Relaxed structures from a DFT study of these cases:
- (cyclopentadienyl)tris(dimethylamido)hafnium adsorbed on a full inhibitor layer of butanethiol (bound by BuSH → C4H9* + S* + ½ H2; 2.7 per nm²), less one molecule per cell, on bare W(110)
- the reaction [S]* + HfCp(NMe2)3 → NMe2* + [S]Hf(C5H5)(NMe2)2* (HfCp(NMe2)3 = (cyclopentadienyl)tris(dimethylamido)hafnium) at a full inhibitor layer of butanethiol (bound by BuSH → C4H9* + S* + ½ H2; 2.7 per nm²) on bare W(110)
- the reaction HfCp(NMe2)3 → Hf(C5H5)(NMe2)2* + NMe2* (HfCp(NMe2)3 = (cyclopentadienyl)tris(dimethylamido)hafnium) at a full inhibitor layer of butanethiol (bound by BuSH → C4H9* + S* + ½ H2; 2.7 per nm²) on bare W(110)
- the reaction HfCp(NMe2)3 → C11H22HfN3* + H* (by C-H scission; HfCp(NMe2)3 = (cyclopentadienyl)tris(dimethylamido)hafnium) at a full inhibitor layer of butanethiol (bound by BuSH → C4H9* + S* + ½ H2; 2.7 per nm²), less one molecule per cell, on bare W(110)
- (cyclopentadienyl)tris(dimethylamido)hafnium adsorbed on a full inhibitor layer of butanethiol (bound by BuSH → C4H9* + S* + ½ H2; 2.7 per nm²) on bare W(110)
- the reaction HfCp(NMe2)3 → C11H22HfN3* + H* (by C-H scission; HfCp(NMe2)3 = (cyclopentadienyl)tris(dimethylamido)hafnium) at a full inhibitor layer of butanethiol (bound by BuSH → C4H9* + S* + ½ H2; 2.7 per nm²) on bare W(110)

They can include metastable forms and reference structures, such as a clean host or a free molecule. Learned potentials proposed many of the starting structures, and made any amorphous part.

A slab (C16H36S4W84), relaxed in r2SCAN+rVV10 with the first 42 atoms held:
140
Lattice="12.9382 0 0 -5.9863 11.47 0 0 0 25" pbc="T T F"
W 3.862 0.273 6
W 11.586 0.819 6
W 6.373 1.365 6
W 1.159 1.912 6
W 8.883 2.458 6
W 3.669 3.004 6
W -1.545 3.55 6
W 6.179 4.096 6
W 0.965 4.643 6
W 8.69 5.189 6
W 3.476 5.735 6
W -1.738 6.281 6
W 5.986 6.827 6
W 0.772 7.374 6
W 8.497 7.92 6
W 3.283 8.466 6
W -1.931 9.012 6
W 5.793 9.558 6
W 0.579 10.104 6
W -4.635 10.651 6
W 3.09 11.197 6
W 0 0 8.235
W 7.724 0.546 8.235
W 2.51 1.092 8.235
W 10.235 1.639 8.235
W 5.021 2.185 8.235
W -0.193 2.731 8.235
W 7.531 3.277 8.235
W 2.317 3.823 8.235
W 10.042 4.37 8.235
W 4.828 4.916 8.235
W -0.386 5.462 8.235
W 7.338 6.008 8.235
W 2.124 6.554 8.235
W -3.09 7.101 8.235
W 4.635 7.647 8.235
W -0.579 8.193 8.235
W 7.145 8.739 8.235
W 1.931 9.285 8.235
W -3.283 9.832 8.235
W 4.441 10.378 8.235
W -0.772 10.924 8.235
W -1.546 3.554 10.407
W 3.877 0.262 10.465
W 11.592 0.824 10.485
W 6.371 1.354 10.462
W 1.169 1.91 10.478
W 8.882 2.453 10.474
W 3.669 2.979 10.485
W 6.184 4.105 10.492
W 0.979 4.633 10.477
W 8.697 5.195 10.471
W 3.464 5.724 10.499
W -1.743 6.286 10.489
W 5.968 6.834 10.455
W 0.765 7.365 10.469
W 8.484 7.923 10.474
W 3.266 8.47 10.455
W -1.941 9.012 10.485
W 5.79 9.574 10.478
W 0.588 10.096 10.452
W -4.632 10.672 10.51
W 3.104 11.206 10.473
W 7.775 0.516 12.636
W -0.23 2.795 12.588
W 7.541 3.225 12.633
W 10.032 4.328 12.62
W 4.796 4.872 12.616
W -0.447 5.454 12.65
W 7.148 8.741 12.603
W 1.916 9.201 12.589
W -0.773 10.922 12.625
W 0.067 0.035 12.745
W 2.624 1.114 12.674
W 10.259 1.626 12.687
W 5.071 2.198 12.724
W 7.354 6.05 12.708
W 2.123 6.527 12.673
W -3.108 7.131 12.693
W 4.637 7.698 12.665
W -0.562 8.254 12.672
W -3.329 9.799 12.73
W 4.437 10.374 12.653
W 2.283 3.879 12.782
C 9.436 0.336 14.365
C 4.463 0.854 14.43
S 1.031 1.849 14.375
S 8.449 4.616 14.414
S 5.581 6.324 14.407
S -1.42 6.844 14.421
C -5.06 9.891 14.411
H 8.33 0.217 14.628
H 10.61 2.229 14.628
H 5.506 2.833 14.643
H 2.355 6.343 14.648
C 2.328 5.189 14.691
H 7.225 9.041 14.742
H -2.804 9.785 14.703
H 3.884 10.811 14.69
H 7.262 10.781 14.727
H -1.071 11.308 14.665
H 3.417 0.746 14.78
H 3.319 5.052 15.139
C 10.013 1.448 15.232
C 5.16 1.919 15.264
H 0.281 4.756 15.309
C -3.797 9.872 15.272
H 6.11 1.535 15.644
H 9.2 2.059 15.633
C 1.268 4.9 15.762
H -3.994 7.791 15.765
H -3.699 10.835 15.783
H 11.774 0.414 15.876
H 3.373 2.887 15.912
C 10.966 0.998 16.329
H 1.508 3.95 16.254
H 0.95 6.948 16.318
C -3.79 8.73 16.289
C 4.29 2.502 16.368
H -0.873 2.86 16.438
H 5.297 4.417 16.505
H -2.787 8.636 16.714
C 1.171 5.997 16.817
H 10.424 0.32 16.998
H 3.989 1.683 17.032
H 7.108 9.005 17
C 11.535 2.177 17.105
C 4.994 3.595 17.158
H 2.147 6.121 17.301
H -0.886 5.638 17.379
C 8.125 8.953 17.396
H 10.741 2.744 17.597
H 5.893 3.211 17.646
H -0.699 1.846 17.87
H 4.34 4.003 17.931
C 0.097 5.699 17.853
H -4.615 9.883 17.936
H 8.153 8.134 18.115
H 0.283 4.743 18.35
H 0.053 6.472 18.622

A slab (C16H36S4W84), relaxed in r2SCAN+rVV10 with the first 42 atoms held:
140
Lattice="12.9382 0 0 -5.9863 11.47 0 0 0 25" pbc="T T F"
W 3.862 0.273 6
W 11.586 0.819 6
W 6.373 1.365 6
W 1.159 1.912 6
W 8.883 2.458 6
W 3.669 3.004 6
W -1.545 3.55 6
W 6.179 4.096 6
W 0.965 4.643 6
W 8.69 5.189 6
W 3.476 5.735 6
W -1.738 6.281 6
W 5.986 6.827 6
W 0.772 7.374 6
W 8.497 7.92 6
W 3.283 8.466 6
W -1.931 9.012 6
W 5.793 9.558 6
W 0.579 10.104 6
W -4.635 10.651 6
W 3.09 11.197 6
W 0 0 8.235
W 7.724 0.546 8.235
W 2.51 1.092 8.235
W 10.235 1.639 8.235
W 5.021 2.185 8.235
W -0.193 2.731 8.235
W 7.531 3.277 8.235
W 2.317 3.823 8.235
W 10.042 4.37 8.235
W 4.828 4.916 8.235
W -0.386 5.462 8.235
W 7.338 6.008 8.235
W 2.124 6.554 8.235
W -3.09 7.101 8.235
W 4.635 7.647 8.235
W -0.579 8.193 8.235
W 7.145 8.739 8.235
W 1.931 9.285 8.235
W -3.283 9.832 8.235
W 4.441 10.378 8.235
W -0.772 10.924 8.235
W -1.539 3.549 10.424
W 3.873 0.277 10.46
W 11.586 0.823 10.476
W 6.363 1.363 10.466
W 1.158 1.904 10.48
W 8.886 2.457 10.477
W 3.667 2.985 10.499
W 6.181 4.108 10.498
W 0.979 4.627 10.464
W 8.7 5.19 10.475
W 3.471 5.734 10.484
W -1.739 6.271 10.489
W 5.975 6.844 10.477
W 0.77 7.367 10.484
W 8.478 7.908 10.464
W 3.261 8.48 10.458
W -1.943 9.002 10.478
W 5.796 9.566 10.469
W 0.575 10.111 10.45
W -4.636 10.652 10.494
W 3.077 11.195 10.468
W 7.773 0.509 12.638
W -0.232 2.715 12.628
W 7.534 3.226 12.632
W 4.658 7.714 12.614
W -3.294 9.791 12.628
W 4.409 10.383 12.619
W -0.774 10.912 12.623
W 2.567 1.059 12.692
W 10.267 1.618 12.652
W 5.065 2.199 12.733
W 2.32 3.882 12.669
W 10.054 4.299 12.657
W 4.769 4.892 12.66
W -0.395 5.446 12.659
W 7.378 6.053 12.699
W 2.064 6.543 12.664
W -3.116 7.123 12.686
W -0.604 8.239 12.655
W 7.15 8.789 12.708
W 1.908 9.202 12.678
W -5.949 11.429 12.7
C 9.503 0.356 14.379
C 4.346 0.849 14.39
S 1.361 2.419 14.398
S 8.438 4.591 14.416
S 5.606 6.363 14.399
S -1.449 6.741 14.41
H 8.381 0.201 14.585
C 2.308 7.959 14.598
C 7.421 9.994 14.614
H 3.912 10.763 14.58
H 3.281 0.683 14.691
H 5.516 2.753 14.65
H 2.115 6.848 14.747
H -3.271 9.905 14.743
H -1.163 11.325 14.667
H 6.937 11.004 14.781
H 3.354 8.071 14.911
H 6.678 9.347 15.114
C 4.925 1.954 15.256
C -4.2 9.956 15.39
H 11.026 1.472 15.458
H 0.399 8.415 15.532
H 1.511 9.758 15.525
C 9.98 1.172 15.6
H 9.396 2.096 15.654
H 4.118 2.542 15.698
C 1.455 8.668 15.664
H 6.707 0.905 15.789
H 8.748 7.848 15.776
H -4.047 10.896 15.936
C 5.914 1.46 16.304
C -4.082 8.778 16.346
H -1.922 8.799 16.405
H 7.044 3.295 16.515
H 4.44 10.935 16.834
C 9.854 0.398 16.912
H 5.391 0.737 16.941
H 8.013 8.816 17.046
H 8.806 0.105 17.054
C 6.503 2.583 17.142
C 1.904 8.333 17.085
C -2.763 8.792 17.103
H 1.849 7.248 17.228
H 2.959 8.606 17.203
H 5.719 3.132 17.669
H -2.656 7.912 17.739
H -2.682 9.68 17.736
H 7.198 2.193 17.888
H 11.395 1.469 17.994
H 1.099 10.129 18
C 10.339 1.21 18.104
H 0.011 8.743 18.06
C 1.058 9.044 18.134
H 9.78 2.144 18.193
H 10.223 0.657 19.038
H 1.401 8.82 19.145

A slab (C27H59HfN3S4W84), relaxed in r2SCAN+rVV10 with the first 42 atoms held:
178
Lattice="12.9382 0 0 -5.9863 11.47 0 0 0 30" pbc="T T F"
W 3.862 0.273 6
W 11.586 0.819 6
W 6.373 1.365 6
W 1.159 1.912 6
W 8.883 2.458 6
W 3.669 3.004 6
W -1.545 3.55 6
W 6.179 4.096 6
W 0.965 4.643 6
W 8.69 5.189 6
W 3.476 5.735 6
W -1.738 6.281 6
W 5.986 6.827 6
W 0.772 7.374 6
W 8.497 7.92 6
W 3.283 8.466 6
W -1.931 9.012 6
W 5.793 9.558 6
W 0.579 10.104 6
W -4.635 10.651 6
W 3.09 11.197 6
W 0 0 8.235
W 7.724 0.546 8.235
W 2.51 1.092 8.235
W 10.235 1.639 8.235
W 5.021 2.185 8.235
W -0.193 2.731 8.235
W 7.531 3.277 8.235
W 2.317 3.823 8.235
W 10.042 4.37 8.235
W 4.828 4.916 8.235
W -0.386 5.462 8.235
W 7.338 6.008 8.235
W 2.124 6.554 8.235
W -3.09 7.101 8.235
W 4.635 7.647 8.235
W -0.579 8.193 8.235
W 7.145 8.739 8.235
W 1.931 9.285 8.235
W -3.283 9.832 8.235
W 4.441 10.378 8.235
W -0.772 10.924 8.235
W -1.543 3.552 10.403
W 5.966 6.837 10.444
W 3.245 8.465 10.45
W 0.579 10.103 10.446
W 3.875 0.267 10.457
W 11.595 0.819 10.481
W 6.37 1.358 10.466
W 1.169 1.917 10.475
W 8.886 2.449 10.472
W 3.674 2.992 10.498
W 6.18 4.103 10.491
W 0.992 4.646 10.497
W 8.698 5.185 10.454
W 3.461 5.718 10.51
W -1.74 6.281 10.474
W 0.774 7.371 10.493
W 8.472 7.92 10.48
W -1.948 9.01 10.48
W 5.802 9.567 10.479
W -4.634 10.662 10.515
W 3.089 11.191 10.468
W 7.779 0.496 12.63
W -0.23 2.788 12.586
W 7.541 3.224 12.642
W 10.036 4.312 12.625
W 4.82 4.898 12.599
W -0.458 5.461 12.625
W 4.619 7.672 12.6
W -0.61 8.261 12.646
W 4.442 10.371 12.616
W -0.79 10.912 12.601
W 0.075 0.025 12.735
W 2.631 1.103 12.664
W 10.266 1.618 12.673
W 5.075 2.197 12.719
W 7.399 5.979 12.687
W -3.101 7.103 12.66
W 7.124 8.691 12.662
W 1.919 9.183 12.674
W -3.361 9.783 12.738
W 2.29 3.855 12.786
W 2.137 6.545 12.836
C 9.479 0.332 14.348
C 4.409 0.854 14.406
S 1.061 1.88 14.386
S 8.455 4.585 14.445
S -1.474 6.853 14.42
S 6.042 7.039 14.403
C -5.042 9.951 14.436
H 8.38 0.2 14.621
N 2.32 5.078 14.642
H 2.614 9.28 14.643
H 3.951 10.8 14.636
H 3.358 0.698 14.721
H 10.658 2.201 14.652
H 5.637 2.705 14.684
H -5.607 10.883 14.716
H -1.096 11.322 14.651
C 2.041 8.31 14.756
H 7.21 9.168 14.818
H -2.808 9.731 14.777
H 4.437 4.922 14.911
H 0.242 5.072 15.052
C 10.105 1.397 15.247
H 2.858 7.7 15.16
C 5.023 1.939 15.277
C -3.794 9.905 15.319
H 0.145 9.103 15.448
C 1.21 4.95 15.54
C 3.52 5.126 15.474
H 11.785 0.165 15.704
H 9.316 1.976 15.74
H 4.219 2.533 15.712
H -3.656 10.882 15.797
H 6.775 0.869 15.852
H 1.185 3.873 15.937
H -3.962 7.843 15.893
C 1.004 8.558 15.852
H 3.65 6.099 15.965
C 11.113 0.838 16.245
H 0.598 7.609 16.218
C 5.971 1.425 16.35
H 3.474 4.362 16.265
H -1.878 4.326 16.418
H 1.276 5.705 16.361
C -3.888 8.819 16.385
H 11.747 1.646 16.621
H 7.104 3.255 16.594
H 1.884 10.344 16.619
H -1.774 8.695 16.789
H 8.114 8.968 16.936
H 5.427 0.701 16.969
H 2.449 1.153 17.046
C 1.603 9.359 17.007
H 3.947 10.666 17.003
C 6.545 2.543 17.207
C -2.706 8.856 17.336
H 2.541 8.89 17.329
C 10.44 0.083 17.382
C -1.519 4.485 17.429
H -0.881 6.611 17.355
H 3.059 2.751 17.482
H 5.748 3.096 17.715
H -2.635 9.828 17.836
H 9.686 0.698 17.886
C 2.553 1.859 17.88
C -0.986 5.702 17.929
H -0.215 10.109 17.914
H 7.218 2.152 17.975
Hf 0.915 4.122 18.029
H -2.784 8.087 18.108
H 5.175 11.217 18.129
H 1.842 6.904 18.151
C 0.675 9.548 18.199
H 0.475 0.259 18.259
H 3.589 6.755 18.337
H 11.083 2.529 18.425
N 1.255 2.2 18.453
C -1.512 3.549 18.484
H 3.227 1.428 18.633
H 0.334 8.589 18.603
C 2.624 6.48 18.785
N 2.494 5.038 18.893
C 0.633 1.031 19.025
H 1.171 10.093 19.007
H 4.525 4.687 19.336
C -0.639 5.513 19.287
H -0.329 1.279 19.469
C -0.948 4.168 19.627
H 1.272 0.593 19.804
C 3.527 4.494 19.753
H 2.557 6.97 19.768
H 3.407 3.419 19.877
H -0.204 6.251 19.945
H -0.795 3.706 20.592
H 3.494 4.956 20.749

A slab (C27H59HfN3S4W84), relaxed in r2SCAN+rVV10 with the first 42 atoms held:
178
Lattice="12.9382 0 0 -5.9863 11.47 0 0 0 30" pbc="T T F"
W 3.862 0.273 6
W 11.586 0.819 6
W 6.373 1.365 6
W 1.159 1.912 6
W 8.883 2.458 6
W 3.669 3.004 6
W -1.545 3.55 6
W 6.179 4.096 6
W 0.965 4.643 6
W 8.69 5.189 6
W 3.476 5.735 6
W -1.738 6.281 6
W 5.986 6.827 6
W 0.772 7.374 6
W 8.497 7.92 6
W 3.283 8.466 6
W -1.931 9.012 6
W 5.793 9.558 6
W 0.579 10.104 6
W -4.635 10.651 6
W 3.09 11.197 6
W 0 0 8.235
W 7.724 0.546 8.235
W 2.51 1.092 8.235
W 10.235 1.639 8.235
W 5.021 2.185 8.235
W -0.193 2.731 8.235
W 7.531 3.277 8.235
W 2.317 3.823 8.235
W 10.042 4.37 8.235
W 4.828 4.916 8.235
W -0.386 5.462 8.235
W 7.338 6.008 8.235
W 2.124 6.554 8.235
W -3.09 7.101 8.235
W 4.635 7.647 8.235
W -0.579 8.193 8.235
W 7.145 8.739 8.235
W 1.931 9.285 8.235
W -3.283 9.832 8.235
W 4.441 10.378 8.235
W -0.772 10.924 8.235
W 3.881 0.276 10.445
W -1.547 3.551 10.41
W 8.467 7.91 10.449
W 3.246 8.461 10.448
W 0.579 10.101 10.444
W 11.593 0.82 10.487
W 6.369 1.36 10.463
W 1.165 1.913 10.479
W 8.884 2.453 10.472
W 3.669 2.987 10.503
W 6.176 4.105 10.496
W 0.995 4.642 10.497
W 8.697 5.188 10.461
W 3.463 5.719 10.512
W -1.736 6.276 10.472
W 5.977 6.85 10.461
W 0.771 7.367 10.492
W -1.945 9.005 10.476
W 5.8 9.567 10.488
W -4.643 10.653 10.506
W 3.088 11.195 10.467
W 7.768 0.501 12.63
W -0.24 2.781 12.592
W 7.526 3.23 12.639
W 10.023 4.327 12.636
W 4.815 4.897 12.598
W -0.45 5.452 12.624
W -3.125 7.134 12.647
W 4.625 7.68 12.601
W -3.296 9.788 12.602
W 4.414 10.383 12.604
W -0.768 10.912 12.611
W 2.623 1.059 12.673
W 10.254 1.628 12.686
W 5.062 2.184 12.726
W 7.394 6.009 12.697
W -0.609 8.243 12.655
W 1.925 9.185 12.651
W -5.905 11.452 12.735
W 2.285 3.846 12.782
W 2.134 6.545 12.848
W 7.135 8.76 12.783
C 9.454 0.354 14.368
C 4.384 0.813 14.412
S 1.098 1.927 14.377
S 8.428 4.584 14.446
S -1.523 6.79 14.406
S 6.035 7.049 14.41
H 8.353 0.219 14.627
H 10.648 2.224 14.63
N 2.324 5.071 14.642
H 2.557 9.263 14.6
H 3.335 0.622 14.731
H 5.575 2.697 14.674
C 2.057 8.252 14.732
C 7.316 9.958 14.685
H 3.929 10.833 14.669
H 7.045 11.059 14.71
H -1.099 11.292 14.659
H -3.405 9.8 14.842
H 4.443 4.925 14.904
H 0.247 5.067 15.065
C 10.049 1.455 15.237
H 2.916 7.731 15.174
C 4.971 1.919 15.273
H 6.487 9.569 15.292
H 0.1 8.94 15.369
C 1.218 4.943 15.547
C 3.526 5.119 15.471
C -4.323 9.851 15.486
H 9.244 2.07 15.654
H 4.153 2.502 15.693
H 8.628 7.728 15.805
C 0.989 8.47 15.803
H 11.676 0.221 15.883
H 6.759 0.922 15.869
H 1.195 3.87 15.95
H 3.651 6.09 15.967
H -4.162 10.763 16.084
H 0.639 7.514 16.203
C 10.997 0.956 16.321
H 3.488 4.351 16.256
C 5.932 1.452 16.356
H 1.292 5.703 16.363
C -4.276 8.642 16.407
H -1.894 4.382 16.488
H 1.729 10.342 16.503
H 6.995 3.328 16.578
H 11.631 1.779 16.661
H -2.135 8.618 16.668
C 1.498 9.361 16.933
H 5.414 0.717 16.984
H 2.412 1.183 17.036
H 7.756 8.641 17.026
H 3.694 10.922 17.144
C 6.459 2.604 17.198
C -3.037 8.649 17.287
H 2.449 8.97 17.317
H -0.859 6.672 17.367
C 10.239 0.325 17.482
H 3.043 2.769 17.485
C -1.513 4.553 17.488
H 5.639 3.133 17.694
H -0.439 9.949 17.699
H 9.518 1.025 17.916
C 2.526 1.88 17.874
H -2.992 9.557 17.899
H 7.143 2.252 17.974
Hf 0.926 4.168 18.046
C -0.957 5.773 17.957
H -3.012 7.789 17.958
C 0.502 9.541 18.071
H 0.372 0.332 18.22
H 1.87 6.947 18.161
H 3.618 6.79 18.329
H 4.927 11.462 18.273
N 1.234 2.236 18.454
H 11.086 2.62 18.525
H 3.194 1.435 18.624
C -1.496 3.636 18.559
H 0.267 8.588 18.557
C 2.657 6.517 18.786
H 0.885 10.219 18.837
N 2.523 5.074 18.888
C 0.587 1.069 19.005
H 4.558 4.723 19.308
C -0.587 5.603 19.311
H -0.347 1.337 19.494
H 1.237 0.581 19.743
C -0.903 4.267 19.68
C 3.565 4.522 19.731
H 3.449 3.445 19.842
H 2.602 7.001 19.771
H -0.131 6.347 19.947
H -0.736 3.82 20.65
H 3.539 4.972 20.733

A slab (C16H36S4W84), relaxed in r2SCAN+rVV10 with the first 42 atoms held:
140
Lattice="12.9382 0 0 -5.9863 11.47 0 0 0 25" pbc="T T F"
W 3.862 0.273 6
W 11.586 0.819 6
W 6.373 1.365 6
W 1.159 1.912 6
W 8.883 2.458 6
W 3.669 3.004 6
W -1.545 3.55 6
W 6.179 4.096 6
W 0.965 4.643 6
W 8.69 5.189 6
W 3.476 5.735 6
W -1.738 6.281 6
W 5.986 6.827 6
W 0.772 7.374 6
W 8.497 7.92 6
W 3.283 8.466 6
W -1.931 9.012 6
W 5.793 9.558 6
W 0.579 10.104 6
W -4.635 10.651 6
W 3.09 11.197 6
W 0 0 8.235
W 7.724 0.546 8.235
W 2.51 1.092 8.235
W 10.235 1.639 8.235
W 5.021 2.185 8.235
W -0.193 2.731 8.235
W 7.531 3.277 8.235
W 2.317 3.823 8.235
W 10.042 4.37 8.235
W 4.828 4.916 8.235
W -0.386 5.462 8.235
W 7.338 6.008 8.235
W 2.124 6.554 8.235
W -3.09 7.101 8.235
W 4.635 7.647 8.235
W -0.579 8.193 8.235
W 7.145 8.739 8.235
W 1.931 9.285 8.235
W -3.283 9.832 8.235
W 4.441 10.378 8.235
W -0.772 10.924 8.235
W -1.548 3.548 10.441
W 8.474 7.914 10.448
W 3.261 8.478 10.449
W 3.869 0.276 10.463
W 11.581 0.826 10.479
W 6.36 1.359 10.462
W 1.154 1.906 10.482
W 8.89 2.461 10.488
W 3.669 2.982 10.495
W 6.184 4.106 10.497
W 0.99 4.629 10.452
W 8.702 5.188 10.487
W 3.48 5.734 10.477
W -1.734 6.267 10.472
W 5.985 6.843 10.476
W 0.766 7.374 10.489
W -1.931 9.006 10.485
W 5.793 9.567 10.471
W 0.574 10.102 10.466
W -4.64 10.655 10.49
W 3.081 11.2 10.469
W 7.757 0.498 12.639
W -0.203 2.713 12.623
W 7.517 3.206 12.627
W -0.346 5.43 12.624
W -3.143 7.175 12.629
W 4.646 7.711 12.596
W -3.295 9.801 12.621
W 4.393 10.368 12.609
W -0.775 10.905 12.634
W 2.574 1.062 12.704
W 10.269 1.638 12.706
W 5.052 2.195 12.728
W 2.327 3.889 12.668
W 10.05 4.389 12.699
W 4.775 4.894 12.656
W 7.382 6.05 12.716
W 2.07 6.542 12.667
W -0.626 8.202 12.682
W 7.144 8.797 12.727
W 1.916 9.196 12.692
W -5.943 11.42 12.689
C 9.455 0.333 14.361
C 4.346 0.867 14.414
S 1.379 2.445 14.407
S 8.331 4.515 14.428
S -1.734 6.299 14.35
S 5.59 6.418 14.394
H 8.348 0.195 14.613
H 10.584 2.258 14.616
H 5.45 2.825 14.613
C 1.972 8.001 14.627
C 7.336 9.962 14.64
H 3.288 0.664 14.721
H 2.205 6.882 14.674
H 3.921 10.813 14.677
H 7.031 11.052 14.723
H -1.113 11.374 14.697
H -3.387 9.765 14.848
H 2.908 8.394 15.049
C 10.002 1.461 15.224
C 4.88 2.023 15.241
H -0.116 8.472 15.157
H 6.496 9.488 15.174
C -4.326 9.786 15.469
H 9.167 2.051 15.614
H 4.043 2.599 15.643
H 8.436 7.655 15.584
C 0.844 8.235 15.651
H 11.81 0.527 15.899
H 6.732 1.148 15.859
H 1.383 10.282 15.96
H -4.165 10.644 16.138
H 0.653 7.331 16.242
C 10.963 1.062 16.335
C 5.872 1.639 16.33
C -4.36 8.494 16.275
H 6.793 3.591 16.534
H -2.226 8.237 16.491
C 1.191 9.394 16.575
H 11.372 1.973 16.781
H 7.685 8.518 16.911
H 5.393 0.891 16.969
H 3.941 10.734 16.982
C -3.118 8.275 17.119
H 2.134 9.158 17.081
H -0.81 10.016 17.116
C 6.317 2.833 17.16
C 10.289 0.206 17.399
C 0.116 9.703 17.603
H 5.464 3.299 17.659
H -3.173 7.332 17.665
H 9.432 0.725 17.837
H -2.983 9.079 17.847
H 7.032 2.534 17.928
H -0.117 8.824 18.21
H 4.999 11.436 18.204
H 0.428 10.504 18.276

A slab (C27H59HfN3S4W84), relaxed in r2SCAN+rVV10 with the first 42 atoms held:
178
Lattice="12.9382 0 0 -5.9863 11.47 0 0 0 30" pbc="T T F"
W 3.862 0.273 6
W 11.586 0.819 6
W 6.373 1.365 6
W 1.159 1.912 6
W 8.883 2.458 6
W 3.669 3.004 6
W -1.545 3.55 6
W 6.179 4.096 6
W 0.965 4.643 6
W 8.69 5.189 6
W 3.476 5.735 6
W -1.738 6.281 6
W 5.986 6.827 6
W 0.772 7.374 6
W 8.497 7.92 6
W 3.283 8.466 6
W -1.931 9.012 6
W 5.793 9.558 6
W 0.579 10.104 6
W -4.635 10.651 6
W 3.09 11.197 6
W 0 0 8.235
W 7.724 0.546 8.235
W 2.51 1.092 8.235
W 10.235 1.639 8.235
W 5.021 2.185 8.235
W -0.193 2.731 8.235
W 7.531 3.277 8.235
W 2.317 3.823 8.235
W 10.042 4.37 8.235
W 4.828 4.916 8.235
W -0.386 5.462 8.235
W 7.338 6.008 8.235
W 2.124 6.554 8.235
W -3.09 7.101 8.235
W 4.635 7.647 8.235
W -0.579 8.193 8.235
W 7.145 8.739 8.235
W 1.931 9.285 8.235
W -3.283 9.832 8.235
W 4.441 10.378 8.235
W -0.772 10.924 8.235
W -1.548 3.546 10.435
W 0.985 4.636 10.432
W 3.882 0.27 10.481
W 11.577 0.829 10.477
W 6.371 1.349 10.455
W 1.168 1.915 10.464
W 8.89 2.46 10.488
W 3.675 3.005 10.467
W 6.173 4.098 10.515
W 8.692 5.187 10.496
W 3.489 5.746 10.491
W -1.749 6.276 10.459
W 5.982 6.84 10.503
W 0.771 7.373 10.476
W 8.473 7.937 10.472
W 3.28 8.461 10.472
W -1.918 9.018 10.48
W 5.784 9.556 10.466
W 0.579 10.103 10.452
W -4.634 10.653 10.477
W 3.091 11.193 10.464
W 12.914 0.007 12.58
W 7.749 0.468 12.629
W 2.52 1.118 12.609
W -0.223 2.767 12.631
W 7.491 3.19 12.624
W 2.35 3.879 12.633
W -0.383 5.428 12.568
W -3.132 7.173 12.591
W -0.618 8.175 12.637
W 1.923 9.222 12.619
W 4.447 10.375 12.643
W 10.252 1.648 12.699
W 10.039 4.386 12.711
W 4.789 4.855 12.677
W 2.077 6.562 12.709
W 4.694 7.698 12.708
W 7.179 8.778 12.707
W -0.774 10.913 12.663
W 5.051 2.182 12.827
W 7.354 6.06 12.775
W -3.303 9.874 12.784
S -1.739 6.266 14.34
C 9.457 0.365 14.399
S 1.463 2.424 14.367
S 8.33 4.476 14.433
H 1.408 5.861 14.391
C 2.489 7.853 14.546
N -4.76 9.502 14.458
H 10.57 2.303 14.599
S 5.595 6.24 14.618
H 8.376 0.186 14.662
H 2.031 8.863 14.748
C -1.6 10.36 14.68
H 3.971 10.871 14.713
H -5.812 11.416 14.653
H -2.634 9.956 14.807
H -0.359 8.58 14.949
C 5.074 2.174 15.046
H 3.493 7.901 14.974
C 1.667 6.749 15.143
H -3.882 7.67 15.064
H 6.524 0.587 15.24
C 9.969 1.531 15.221
C -5.243 10.651 15.221
H -1.688 11.335 15.166
H 5.086 3.242 15.3
H 4.082 1.823 15.366
H 0.655 7.08 15.371
C -4.413 8.519 15.486
C -0.688 9.464 15.527
H 9.118 2.132 15.55
H 0.242 10.014 15.711
H -4.422 11.199 15.7
C 6.183 1.455 15.818
H 7.057 2.119 15.847
H 3.111 5.412 15.942
H 11.772 0.699 16.031
H 0.76 4.401 16.027
H 7.63 8.148 15.978
H 6.991 10.316 15.989
H 5.539 8.702 16.18
C 2.231 5.954 16.302
H -3.787 8.991 16.251
C 10.893 1.237 16.39
H -1.147 3.202 16.374
H -1.887 8.08 16.647
H 3.997 9.437 16.583
C 1.185 4.988 16.842
C -1.26 8.951 16.851
H 3.988 3.671 17.021
H 8.427 5.303 17.033
C 4.909 9.014 17.026
H 10.369 0.573 17.089
C 11.314 2.524 17.086
H 2.565 6.651 17.075
H 5.226 0.072 17.161
C 5.88 0.945 17.23
H -3.462 6.698 17.163
H 0.364 5.528 17.323
Hf 5.688 6.322 17.328
H -1.92 9.716 17.28
H 6.631 3.432 17.408
H 0.519 7.857 17.443
H 1.758 11.31 17.382
H 10.446 3.043 17.504
H 1.599 4.281 17.563
H 5.432 9.822 17.558
C 8.665 6.16 17.67
H 5.325 1.68 17.813
C 4.554 4.156 17.801
H -0.917 2.335 17.895
N 7.51 7.012 17.87
N 4.596 7.901 17.91
C -0.185 8.58 17.863
C 7.167 0.573 17.958
C 5.953 4.009 18.019
H 7.809 1.452 18.088
H 0.387 9.46 18.161
H -4.3 8.702 18.435
H 2.738 8.702 18.483
H 9.068 5.786 18.625
C 4.058 5.023 18.791
H -0.615 8.135 18.764
C 7.804 8.083 18.794
H 6.981 0.151 18.948
H 3.036 5.35 18.891
C 3.665 8.319 18.93
H 6.935 8.725 18.938
C 6.299 4.76 19.164
H 4.086 9.132 19.539
H 7.287 4.859 19.585
C 5.136 5.412 19.623
H 3.408 7.495 19.593
H 8.101 7.686 19.779
H 5.084 6.089 20.463
